Relaxed structures from a DFT study of cyclo[C(CHCH3)CCCHCH] adsorbed on Si-terminated NiSi2(111)

They can include metastable forms and reference structures, such as a clean host or a free molecule. Learned potentials proposed many of the starting structures, and made any amorphous part.

A slab (C7H6Ni36Si72), relaxed in rev-vdW-DF2 with the first 54 atoms held:
121
Lattice="11.5344 0 0 -5.7672 9.9891 0 0 0 27.5" pbc="T T F"
Si 0 2.22 6
Si 3.845 2.22 6
Si 7.69 2.22 6
Si -1.922 5.55 6
Si 1.922 5.55 6
Si 5.767 5.55 6
Si -3.845 8.879 6
Si 0 8.879 6
Si 3.845 8.879 6
Ni 1.922 1.11 6.785
Ni 5.767 1.11 6.785
Ni 9.612 1.11 6.785
Ni 0 4.44 6.785
Ni 3.845 4.44 6.785
Ni 7.69 4.44 6.785
Ni -1.922 7.769 6.785
Ni 1.922 7.769 6.785
Ni 5.767 7.769 6.785
Si 0 0 7.57
Si 3.845 0 7.57
Si 7.69 0 7.57
Si -1.922 3.33 7.57
Si 1.922 3.33 7.57
Si 5.767 3.33 7.57
Si -3.845 6.659 7.57
Si 0 6.659 7.57
Si 3.845 6.659 7.57
Si 1.922 1.11 9.139
Si 5.767 1.11 9.139
Si 9.612 1.11 9.139
Si 0 4.44 9.139
Si 3.845 4.44 9.139
Si 7.69 4.44 9.139
Si -1.922 7.769 9.139
Si 1.922 7.769 9.139
Si 5.767 7.769 9.139
Ni 0 0 9.924
Ni 3.845 0 9.924
Ni 7.69 0 9.924
Ni -1.922 3.33 9.924
Ni 1.922 3.33 9.924
Ni 5.767 3.33 9.924
Ni -3.845 6.659 9.924
Ni 0 6.659 9.924
Ni 3.845 6.659 9.924
Si 0 2.22 10.709
Si 3.845 2.22 10.709
Si 7.69 2.22 10.709
Si -1.922 5.55 10.709
Si 1.922 5.55 10.709
Si 5.767 5.55 10.709
Si -3.845 8.879 10.709
Si 0 8.879 10.709
Si 3.845 8.879 10.709
Si -1.885 3.308 12.274
Si 1.955 3.345 12.272
Si 5.792 3.309 12.275
Si -3.811 6.647 12.283
Si 0.027 6.648 12.277
Si 3.884 6.647 12.276
Si 1.947 9.942 12.277
Si -5.729 9.971 12.275
Si -1.896 9.971 12.279
Ni 0.048 2.219 13.037
Ni 3.861 2.217 13.039
Ni 7.721 2.172 13.024
Ni -1.885 5.524 13.063
Ni 5.804 5.522 13.075
Ni 1.959 5.57 13.09
Ni 0.02 8.847 13.078
Ni -3.81 8.86 13.06
Ni 3.887 8.852 13.066
Si 1.954 1.089 13.847
Si 5.783 1.087 13.81
Si 9.667 1.089 13.807
Si 7.734 4.398 13.791
Si 0.047 4.433 13.862
Si 3.868 4.435 13.866
Si -1.896 7.739 13.899
Si 5.808 7.747 13.884
Si 1.956 7.793 13.931
Si 7.728 2.116 15.376
Si 0.096 2.215 15.415
Si 3.821 2.213 15.409
Si -1.867 5.529 15.452
Si 5.837 5.507 15.45
Si 1.979 5.62 15.484
Si -3.801 8.887 15.452
Si -0.001 8.869 15.499
Si 3.928 8.851 15.473
Ni 7.779 4.308 16.022
Ni 5.733 1.118 16.081
Ni 9.729 1.083 16.072
Ni 1.958 1.101 16.171
Ni 0.09 4.457 16.164
Ni 3.883 4.461 16.179
Ni -1.939 7.709 16.225
Ni 5.852 7.704 16.203
Ni 1.965 7.875 16.265
Si -1.779 3.255 16.907
Si 1.983 3.321 16.902
Si 5.757 3.303 16.873
Si 0.05 6.683 16.941
Si 3.881 6.685 16.942
Si -5.713 9.95 16.914
Si -1.89 9.974 16.926
Si 7.743 0.225 17.036
Si 7.7 6.518 17.003
C 7.119 3.713 18.088
C 7.845 5.016 18.185
C 7.951 2.682 18.66
C 7.669 1.225 18.805
C -2.458 4.739 18.819
C 9.208 3.315 19
H -1.675 5.464 19.034
H 6.604 1.09 19.06
H 9.615 0.494 19.488
H -1.534 2.843 19.582
C 8.563 0.506 19.817
H 2.481 9.447 19.935
H 8.518 0.993 20.804

A slab (C7H6Ni36Si72), relaxed in rev-vdW-DF2 with the first 54 atoms held:
121
Lattice="11.5344 0 0 -5.7672 9.9891 0 0 0 27.5" pbc="T T F"
Si 0 2.22 6
Si 3.845 2.22 6
Si 7.69 2.22 6
Si -1.922 5.55 6
Si 1.922 5.55 6
Si 5.767 5.55 6
Si -3.845 8.879 6
Si 0 8.879 6
Si 3.845 8.879 6
Ni 1.922 1.11 6.785
Ni 5.767 1.11 6.785
Ni 9.612 1.11 6.785
Ni 0 4.44 6.785
Ni 3.845 4.44 6.785
Ni 7.69 4.44 6.785
Ni -1.922 7.769 6.785
Ni 1.922 7.769 6.785
Ni 5.767 7.769 6.785
Si 0 0 7.57
Si 3.845 0 7.57
Si 7.69 0 7.57
Si -1.922 3.33 7.57
Si 1.922 3.33 7.57
Si 5.767 3.33 7.57
Si -3.845 6.659 7.57
Si 0 6.659 7.57
Si 3.845 6.659 7.57
Si 1.922 1.11 9.139
Si 5.767 1.11 9.139
Si 9.612 1.11 9.139
Si 0 4.44 9.139
Si 3.845 4.44 9.139
Si 7.69 4.44 9.139
Si -1.922 7.769 9.139
Si 1.922 7.769 9.139
Si 5.767 7.769 9.139
Ni 0 0 9.924
Ni 3.845 0 9.924
Ni 7.69 0 9.924
Ni -1.922 3.33 9.924
Ni 1.922 3.33 9.924
Ni 5.767 3.33 9.924
Ni -3.845 6.659 9.924
Ni 0 6.659 9.924
Ni 3.845 6.659 9.924
Si 0 2.22 10.709
Si 3.845 2.22 10.709
Si 7.69 2.22 10.709
Si -1.922 5.55 10.709
Si 1.922 5.55 10.709
Si 5.767 5.55 10.709
Si -3.845 8.879 10.709
Si 0 8.879 10.709
Si 3.845 8.879 10.709
Si -1.886 3.301 12.28
Si 1.947 3.308 12.277
Si 5.805 3.306 12.277
Si 0.023 6.635 12.266
Si 3.884 6.65 12.273
Si -3.788 6.657 12.283
Si 1.926 9.95 12.272
Si -5.738 9.975 12.278
Si -1.914 9.975 12.279
Ni 7.717 2.166 13.039
Ni 1.956 5.538 13.044
Ni 5.83 5.545 13.029
Ni 3.864 8.862 13.045
Ni 0.039 2.202 13.065
Ni 3.88 2.205 13.074
Ni -1.862 5.522 13.077
Ni -0.015 8.845 13.069
Ni -3.824 8.873 13.094
Si 9.662 1.082 13.85
Si 3.894 4.437 13.773
Si 7.745 4.399 13.785
Si 1.929 7.759 13.827
Si 1.959 1.099 13.913
Si 5.79 1.069 13.856
Si 0.056 4.41 13.903
Si -1.927 7.726 13.923
Si 5.785 7.755 13.858
Si 7.777 2.095 15.407
Si 1.969 5.527 15.403
Si 5.929 5.535 15.391
Si 3.856 8.865 15.427
Si 0.037 2.165 15.463
Si 3.901 2.213 15.454
Si -1.832 5.464 15.496
Si -0.056 8.813 15.458
Si -3.832 8.877 15.514
Ni 7.802 4.295 16.042
Ni 3.995 4.502 15.998
Ni 5.76 7.749 16.149
Ni 1.883 7.762 16.115
Ni 5.786 1.039 16.167
Ni 9.672 1.041 16.174
Ni 1.999 1.148 16.248
Ni 0.154 4.374 16.24
Ni -1.987 7.668 16.253
Si 5.883 3.244 16.83
Si -1.841 3.268 16.92
Si 0.001 6.612 16.928
Si 3.769 6.688 16.871
Si -1.899 9.918 16.948
Si -5.707 9.951 16.948
Si 1.951 9.952 16.896
Si 7.587 6.463 17.045
Si 2.155 3.384 17.056
C 4.963 4.227 18.127
C 3.5 4.364 18.078
C 3.231 5.696 18.652
C 5.542 5.396 18.773
C 6.983 5.812 18.844
H 7.63 4.935 19.012
H 2.252 6.02 19.008
C 4.483 6.232 19.139
H 6.771 7.843 19.636
H 4.569 7.189 19.653
C 7.267 6.892 19.89
H -3.188 7.096 19.951
H 6.915 6.583 20.887

A slab (C7H6Ni36Si72), relaxed in rev-vdW-DF2 with the first 54 atoms held:
121
Lattice="11.5344 0 0 -5.7672 9.9891 0 0 0 27.5" pbc="T T F"
Si 0 2.22 6
Si 3.845 2.22 6
Si 7.69 2.22 6
Si -1.922 5.55 6
Si 1.922 5.55 6
Si 5.767 5.55 6
Si -3.845 8.879 6
Si 0 8.879 6
Si 3.845 8.879 6
Ni 1.922 1.11 6.785
Ni 5.767 1.11 6.785
Ni 9.612 1.11 6.785
Ni 0 4.44 6.785
Ni 3.845 4.44 6.785
Ni 7.69 4.44 6.785
Ni -1.922 7.769 6.785
Ni 1.922 7.769 6.785
Ni 5.767 7.769 6.785
Si 0 0 7.57
Si 3.845 0 7.57
Si 7.69 0 7.57
Si -1.922 3.33 7.57
Si 1.922 3.33 7.57
Si 5.767 3.33 7.57
Si -3.845 6.659 7.57
Si 0 6.659 7.57
Si 3.845 6.659 7.57
Si 1.922 1.11 9.139
Si 5.767 1.11 9.139
Si 9.612 1.11 9.139
Si 0 4.44 9.139
Si 3.845 4.44 9.139
Si 7.69 4.44 9.139
Si -1.922 7.769 9.139
Si 1.922 7.769 9.139
Si 5.767 7.769 9.139
Ni 0 0 9.924
Ni 3.845 0 9.924
Ni 7.69 0 9.924
Ni -1.922 3.33 9.924
Ni 1.922 3.33 9.924
Ni 5.767 3.33 9.924
Ni -3.845 6.659 9.924
Ni 0 6.659 9.924
Ni 3.845 6.659 9.924
Si 0 2.22 10.709
Si 3.845 2.22 10.709
Si 7.69 2.22 10.709
Si -1.922 5.55 10.709
Si 1.922 5.55 10.709
Si 5.767 5.55 10.709
Si -3.845 8.879 10.709
Si 0 8.879 10.709
Si 3.845 8.879 10.709
Si 3.878 0.015 12.272
Si -1.889 3.317 12.282
Si 1.951 3.318 12.277
Si 5.807 3.318 12.276
Si -3.808 6.642 12.276
Si 0.026 6.641 12.279
Si 3.87 6.613 12.278
Si -5.729 9.967 12.274
Si 1.948 9.968 12.276
Ni 3.878 8.833 13.025
Ni -3.796 8.879 13.037
Ni 0.017 8.876 13.039
Ni 0.038 2.195 13.061
Ni 3.884 2.241 13.09
Ni 7.727 2.192 13.075
Ni -1.889 5.53 13.059
Ni 1.942 5.516 13.077
Ni 5.809 5.523 13.068
Si 9.657 1.07 13.789
Si -1.891 7.748 13.847
Si 1.94 7.746 13.81
Si 5.822 7.749 13.809
Si 1.971 1.104 13.859
Si 5.791 1.105 13.868
Si 0.025 4.409 13.898
Si 7.729 4.417 13.885
Si 3.878 4.463 13.934
Si 0.057 2.201 15.448
Si 3.88 8.774 15.38
Si -3.751 8.873 15.414
Si -0.024 8.872 15.41
Si 7.76 2.177 15.451
Si 3.905 2.29 15.485
Si 1.921 5.536 15.497
Si 5.846 5.523 15.478
Si -1.885 5.556 15.451
Ni 9.703 0.982 16.019
Ni 5.877 7.744 16.075
Ni 1.886 7.773 16.08
Ni 2.015 1.128 16.159
Ni 5.809 1.129 16.182
Ni -0.02 4.377 16.225
Ni 7.772 4.374 16.204
Ni -1.89 7.761 16.169
Ni 3.885 4.546 16.269
Si 1.971 3.353 16.939
Si 5.802 3.355 16.943
Si -3.796 6.623 16.918
Si 0.026 6.639 16.913
Si -5.623 9.92 16.899
Si -1.862 9.98 16.901
Si 1.92 9.956 16.872
Si 9.618 3.185 17.006
Si 3.884 6.888 17.053
C 9.041 0.369 18.103
C 9.767 1.675 18.181
C 4.118 9.336 18.666
C -0.528 1.406 18.806
C 3.886 7.865 18.82
H 0.254 2.137 19.009
C 5.371 9.975 18.999
H 1.73 7.963 19.194
H 4.771 7.436 19.322
C 2.634 7.519 19.636
H -5.37 9.494 19.576
H 2.479 6.429 19.682
H 2.732 7.898 20.666

A slab (C7H6Ni36Si72), relaxed in rev-vdW-DF2 with the first 54 atoms held:
121
Lattice="11.5344 0 0 -5.7672 9.9891 0 0 0 27.5" pbc="T T F"
Si 0 2.22 6
Si 3.845 2.22 6
Si 7.69 2.22 6
Si -1.922 5.55 6
Si 1.922 5.55 6
Si 5.767 5.55 6
Si -3.845 8.879 6
Si 0 8.879 6
Si 3.845 8.879 6
Ni 1.922 1.11 6.785
Ni 5.767 1.11 6.785
Ni 9.612 1.11 6.785
Ni 0 4.44 6.785
Ni 3.845 4.44 6.785
Ni 7.69 4.44 6.785
Ni -1.922 7.769 6.785
Ni 1.922 7.769 6.785
Ni 5.767 7.769 6.785
Si 0 0 7.57
Si 3.845 0 7.57
Si 7.69 0 7.57
Si -1.922 3.33 7.57
Si 1.922 3.33 7.57
Si 5.767 3.33 7.57
Si -3.845 6.659 7.57
Si 0 6.659 7.57
Si 3.845 6.659 7.57
Si 1.922 1.11 9.139
Si 5.767 1.11 9.139
Si 9.612 1.11 9.139
Si 0 4.44 9.139
Si 3.845 4.44 9.139
Si 7.69 4.44 9.139
Si -1.922 7.769 9.139
Si 1.922 7.769 9.139
Si 5.767 7.769 9.139
Ni 0 0 9.924
Ni 3.845 0 9.924
Ni 7.69 0 9.924
Ni -1.922 3.33 9.924
Ni 1.922 3.33 9.924
Ni 5.767 3.33 9.924
Ni -3.845 6.659 9.924
Ni 0 6.659 9.924
Ni 3.845 6.659 9.924
Si 0 2.22 10.709
Si 3.845 2.22 10.709
Si 7.69 2.22 10.709
Si -1.922 5.55 10.709
Si 1.922 5.55 10.709
Si 5.767 5.55 10.709
Si -3.845 8.879 10.709
Si 0 8.879 10.709
Si 3.845 8.879 10.709
Si -1.896 3.314 12.28
Si 1.96 3.313 12.277
Si 5.795 3.304 12.278
Si -3.818 6.632 12.277
Si 0.033 6.643 12.276
Si 3.889 6.642 12.269
Si -5.74 9.976 12.272
Si -1.904 9.962 12.273
Si 1.951 9.969 12.272
Ni 1.975 5.54 13.042
Ni 0.035 2.209 13.073
Ni 3.873 2.187 13.053
Ni 7.722 2.197 13.056
Ni -1.89 5.534 13.073
Ni 5.801 5.519 13.078
Ni -3.832 8.851 13.063
Ni 0.025 8.856 13.052
Ni 3.884 8.862 13.058
Si 1.952 1.079 13.85
Si 5.802 1.082 13.849
Si 0.049 4.44 13.817
Si -1.899 7.756 13.849
Si 1.958 7.758 13.841
Si 9.645 1.086 13.85
Si 3.876 4.407 13.857
Si 7.728 4.411 13.87
Si 5.789 7.733 13.876
Si 3.912 2.141 15.431
Si 0.042 2.208 15.436
Si 7.699 2.152 15.438
Si 2.01 5.542 15.419
Si -3.839 8.835 15.445
Si 3.897 8.846 15.439
Si 0.029 8.854 15.437
Si -1.885 5.524 15.467
Si 5.806 5.47 15.475
Ni 0.09 4.487 16.07
Ni -1.919 7.76 16.145
Ni 1.977 7.766 16.138
Ni 1.944 1.063 16.16
Ni 5.806 1.05 16.174
Ni 9.665 1.081 16.158
Ni 3.861 4.348 16.163
Ni 7.755 4.359 16.181
Ni 5.787 7.692 16.192
Si 1.922 3.235 16.925
Si -1.84 3.268 16.922
Si 5.806 3.279 16.925
Si -3.795 6.599 16.907
Si 3.83 6.592 16.921
Si 5.797 9.932 16.899
Si -1.902 9.96 16.9
Si 1.979 9.967 16.895
Si 0.03 6.732 16.951
C 0.753 4.052 18.146
C -0.721 4.034 18.235
C -1.134 5.214 18.888
C 1.189 5.246 18.893
C -0.008 6.118 18.986
H -2.173 5.501 19.052
H 3.273 3.529 19.346
H 4.459 4.848 19.473
C 2.39 5.506 19.487
H -0.01 6.993 19.644
C 3.461 4.512 19.798
H 2.494 6.484 19.971
H 3.512 4.378 20.893

A slab (C7H6Ni36Si72), relaxed in rev-vdW-DF2 with the first 54 atoms held:
121
Lattice="11.5344 0 0 -5.7672 9.9891 0 0 0 27.5" pbc="T T F"
Si 0 2.22 6
Si 3.845 2.22 6
Si 7.69 2.22 6
Si -1.922 5.55 6
Si 1.922 5.55 6
Si 5.767 5.55 6
Si -3.845 8.879 6
Si 0 8.879 6
Si 3.845 8.879 6
Ni 1.922 1.11 6.785
Ni 5.767 1.11 6.785
Ni 9.612 1.11 6.785
Ni 0 4.44 6.785
Ni 3.845 4.44 6.785
Ni 7.69 4.44 6.785
Ni -1.922 7.769 6.785
Ni 1.922 7.769 6.785
Ni 5.767 7.769 6.785
Si 0 0 7.57
Si 3.845 0 7.57
Si 7.69 0 7.57
Si -1.922 3.33 7.57
Si 1.922 3.33 7.57
Si 5.767 3.33 7.57
Si -3.845 6.659 7.57
Si 0 6.659 7.57
Si 3.845 6.659 7.57
Si 1.922 1.11 9.139
Si 5.767 1.11 9.139
Si 9.612 1.11 9.139
Si 0 4.44 9.139
Si 3.845 4.44 9.139
Si 7.69 4.44 9.139
Si -1.922 7.769 9.139
Si 1.922 7.769 9.139
Si 5.767 7.769 9.139
Ni 0 0 9.924
Ni 3.845 0 9.924
Ni 7.69 0 9.924
Ni -1.922 3.33 9.924
Ni 1.922 3.33 9.924
Ni 5.767 3.33 9.924
Ni -3.845 6.659 9.924
Ni 0 6.659 9.924
Ni 3.845 6.659 9.924
Si 0 2.22 10.709
Si 3.845 2.22 10.709
Si 7.69 2.22 10.709
Si -1.922 5.55 10.709
Si 1.922 5.55 10.709
Si 5.767 5.55 10.709
Si -3.845 8.879 10.709
Si 0 8.879 10.709
Si 3.845 8.879 10.709
Si -1.897 3.306 12.27
Si 1.956 3.309 12.269
Si 5.8 3.323 12.273
Si -3.809 6.647 12.274
Si 0.03 6.635 12.273
Si 3.871 6.649 12.276
Si -5.736 9.972 12.274
Si -1.882 9.964 12.272
Si 1.948 9.962 12.276
Ni 0.032 2.198 13.055
Ni 3.891 2.199 13.05
Ni 7.711 2.196 13.058
Ni -1.891 5.522 13.051
Ni 1.954 5.527 13.053
Ni 5.802 5.555 13.083
Ni 0.034 8.843 13.084
Ni -3.805 8.865 13.063
Ni 3.877 8.867 13.073
Si 1.967 1.099 13.839
Si 0.035 4.415 13.845
Si 3.88 4.414 13.833
Si 7.723 4.414 13.841
Si 5.802 1.075 13.86
Si 9.641 1.1 13.851
Si -1.893 7.737 13.867
Si 1.964 7.737 13.872
Si 5.806 7.78 13.868
Si 0.048 2.178 15.423
Si 3.924 2.184 15.428
Si 7.711 2.189 15.439
Si -1.837 5.475 15.427
Si 1.933 5.476 15.428
Si 5.815 5.555 15.437
Si -3.765 8.865 15.439
Si 0.048 8.795 15.477
Si 3.87 8.867 15.459
Ni 2.013 1.101 16.139
Ni 3.909 4.402 16.131
Ni 7.721 4.414 16.144
Ni 5.819 1.037 16.171
Ni 9.624 1.104 16.154
Ni 0.049 4.363 16.167
Ni -1.899 7.678 16.18
Ni 1.994 7.678 16.186
Ni 5.821 7.857 16.156
Si 0.058 0.117 16.919
Si -1.903 3.314 16.89
Si 1.999 3.311 16.883
Si 5.814 3.274 16.896
Si 0.045 6.593 16.935
Si 3.928 6.568 16.899
Si 7.686 6.586 16.92
Si -1.883 9.928 16.9
Si 1.978 9.92 16.91
C 5.056 7.221 18.244
C 6.501 7.29 18.2
H -2.56 7.949 19.162
C -4.64 8.287 19.229
C 4.601 8.162 19.252
H 3.551 8.332 19.489
C -3.359 8.542 19.62
C 5.669 8.825 19.796
H 3.645 0.169 20.265
H 5.62 9.578 20.579
C -2.94 9.527 20.651
H 2.009 0.191 20.977
H -2.534 9.007 21.535
